Relaxed structures from a DFT study of Hf on Ir's site in Ir (Fm-3m)

They can include metastable forms and reference structures, such as a clean host or a free molecule. Learned potentials proposed many of the starting structures, and made any amorphous part.

A periodic cell (HfIr215), relaxed in r2SCAN:
216
Lattice="0 11.5368 11.5368 11.5368 0 11.5368 11.5368 11.5368 0" pbc="T T T"
Hf 0 0 0
Ir 1.939 1.939 0
Ir 3.872 3.872 0
Ir 5.768 5.768 0
Ir 7.665 7.665 0
Ir 9.598 9.598 0
Ir 1.939 0 1.939
Ir 0 1.939 1.939
Ir 3.846 1.924 1.924
Ir 1.924 3.846 1.924
Ir 5.771 3.845 1.926
Ir 3.845 5.771 1.926
Ir 7.692 5.766 1.926
Ir 5.766 7.692 1.926
Ir 9.612 7.69 1.924
Ir 7.69 9.612 1.924
Ir 11.537 9.598 1.939
Ir 9.598 11.537 1.939
Ir 1.924 1.924 3.846
Ir 5.771 1.926 3.845
Ir 3.844 3.844 3.844
Ir 7.691 3.846 3.846
Ir 1.926 5.771 3.845
Ir 5.768 5.768 3.847
Ir 9.611 5.766 3.845
Ir 3.846 7.691 3.846
Ir 7.693 7.693 3.844
Ir 5.766 9.611 3.845
Ir 9.612 9.612 3.846
Ir 11.537 11.537 3.838
Ir 3.872 0 3.872
Ir 0 3.872 3.872
Ir 11.537 7.665 3.872
Ir 7.665 11.537 3.872
Ir 5.768 0 5.768
Ir 3.845 1.926 5.771
Ir 7.692 1.926 5.766
Ir 1.926 3.845 5.771
Ir 5.768 3.847 5.768
Ir 9.611 3.845 5.766
Ir 0 5.768 5.768
Ir 3.847 5.768 5.768
Ir 7.69 5.768 5.768
Ir 11.537 5.768 5.768
Ir 1.926 7.692 5.766
Ir 5.768 7.69 5.768
Ir 9.611 7.692 5.771
Ir 13.462 7.692 5.771
Ir 3.845 9.611 5.766
Ir 7.692 9.611 5.771
Ir 11.537 9.615 5.767
Ir 15.382 9.611 5.771
Ir 5.768 11.537 5.768
Ir 9.615 11.537 5.767
Ir 13.459 11.537 5.767
Ir 7.692 13.462 5.771
Ir 11.537 13.459 5.767
Ir 9.611 15.382 5.771
Ir 7.665 0 7.665
Ir 5.766 1.926 7.692
Ir 9.612 1.924 7.69
Ir 3.846 3.846 7.691
Ir 7.693 3.844 7.693
Ir 11.537 3.872 7.665
Ir 1.926 5.766 7.692
Ir 5.768 5.768 7.69
Ir 9.611 5.771 7.692
Ir 13.462 5.771 7.692
Ir 0 7.665 7.665
Ir 3.844 7.693 7.693
Ir 7.691 7.691 7.691
Ir 11.537 7.692 7.692
Ir 15.383 7.691 7.691
Ir 1.924 9.612 7.69
Ir 5.771 9.611 7.692
Ir 9.614 9.614 7.692
Ir 13.459 9.614 7.692
Ir 17.303 9.611 7.692
Ir 3.872 11.537 7.665
Ir 7.692 11.537 7.692
Ir 11.537 11.537 7.692
Ir 15.381 11.537 7.692
Ir 5.771 13.462 7.692
Ir 9.614 13.459 7.692
Ir 13.459 13.459 7.692
Ir 7.691 15.383 7.691
Ir 11.537 15.381 7.692
Ir 9.611 17.303 7.692
Ir 9.598 0 9.598
Ir 7.69 1.924 9.612
Ir 11.537 1.939 9.598
Ir 5.766 3.845 9.611
Ir 9.612 3.846 9.612
Ir 3.845 5.766 9.611
Ir 7.692 5.771 9.611
Ir 11.537 5.767 9.615
Ir 15.382 5.771 9.611
Ir 1.924 7.69 9.612
Ir 5.771 7.692 9.611
Ir 9.614 7.692 9.614
Ir 13.459 7.692 9.614
Ir 17.303 7.692 9.611
Ir 0 9.598 9.598
Ir 3.846 9.612 9.612
Ir 7.692 9.614 9.614
Ir 11.537 9.614 9.614
Ir 15.382 9.614 9.614
Ir 1.939 11.537 9.598
Ir 5.767 11.537 9.615
Ir 9.614 11.537 9.614
Ir 13.46 11.537 9.614
Ir 17.307 11.537 9.615
Ir 7.692 13.459 9.614
Ir 11.537 13.46 9.614
Ir 15.382 13.459 9.614
Ir 5.771 15.382 9.611
Ir 9.614 15.382 9.614
Ir 13.459 15.382 9.614
Ir 7.692 17.303 9.611
Ir 11.537 17.307 9.615
Ir 9.598 1.939 11.537
Ir 11.537 3.838 11.537
Ir 7.665 3.872 11.537
Ir 5.768 5.768 11.537
Ir 9.615 5.767 11.537
Ir 13.459 5.767 11.537
Ir 3.872 7.665 11.537
Ir 7.692 7.692 11.537
Ir 11.537 7.692 11.537
Ir 15.381 7.692 11.537
Ir 1.939 9.598 11.537
Ir 5.767 9.615 11.537
Ir 9.614 9.614 11.537
Ir 13.46 9.614 11.537
Ir 17.307 9.615 11.537
Ir 3.838 11.537 11.537
Ir 7.692 11.537 11.537
Ir 11.537 11.537 11.537
Ir 15.382 11.537 11.537
Ir 19.235 11.537 11.537
Ir 5.767 13.459 11.537
Ir 9.614 13.46 11.537
Ir 13.46 13.46 11.537
Ir 17.307 13.459 11.537
Ir 7.692 15.381 11.537
Ir 11.537 15.382 11.537
Ir 15.381 15.381 11.537
Ir 9.615 17.307 11.537
Ir 13.459 17.307 11.537
Ir 11.537 19.235 11.537
Ir 7.692 5.771 13.462
Ir 11.537 5.767 13.459
Ir 5.771 7.692 13.462
Ir 9.614 7.692 13.459
Ir 13.459 7.692 13.459
Ir 7.692 9.614 13.459
Ir 11.537 9.614 13.46
Ir 15.382 9.614 13.459
Ir 5.767 11.537 13.459
Ir 9.614 11.537 13.46
Ir 13.46 11.537 13.46
Ir 17.307 11.537 13.459
Ir 7.692 13.459 13.459
Ir 11.537 13.46 13.46
Ir 15.382 13.459 13.459
Ir 19.227 13.461 13.461
Ir 9.614 15.382 13.459
Ir 13.459 15.382 13.459
Ir 17.303 15.382 13.462
Ir 21.149 15.383 13.461
Ir 11.537 17.307 13.459
Ir 15.382 17.303 13.462
Ir 13.461 19.227 13.461
Ir 15.383 21.149 13.461
Ir 9.611 5.771 15.382
Ir 7.691 7.691 15.383
Ir 11.537 7.692 15.381
Ir 5.771 9.611 15.382
Ir 9.614 9.614 15.382
Ir 13.459 9.614 15.382
Ir 7.692 11.537 15.381
Ir 11.537 11.537 15.382
Ir 15.381 11.537 15.381
Ir 9.614 13.459 15.382
Ir 13.459 13.459 15.382
Ir 17.303 13.462 15.382
Ir 21.149 13.461 15.383
Ir 11.537 15.381 15.381
Ir 15.383 15.383 15.383
Ir 19.23 15.381 15.381
Ir 13.462 17.303 15.382
Ir 17.305 17.305 15.384
Ir 15.381 19.23 15.381
Ir 13.461 21.149 15.383
Ir 9.611 7.692 17.303
Ir 7.692 9.611 17.303
Ir 11.537 9.615 17.307
Ir 9.615 11.537 17.307
Ir 13.459 11.537 17.307
Ir 11.537 13.459 17.307
Ir 15.382 13.462 17.303
Ir 13.462 15.382 17.303
Ir 17.305 15.384 17.305
Ir 15.384 17.305 17.305
Ir 19.227 17.305 17.305
Ir 17.305 19.227 17.305
Ir 11.537 11.537 19.235
Ir 13.461 13.461 19.227
Ir 15.381 15.381 19.23
Ir 17.305 17.305 19.227
Ir 19.23 19.23 19.23
Ir 21.149 21.149 19.227
Ir 15.383 13.461 21.149
Ir 13.461 15.383 21.149
Ir 21.149 19.227 21.149
Ir 19.227 21.149 21.149
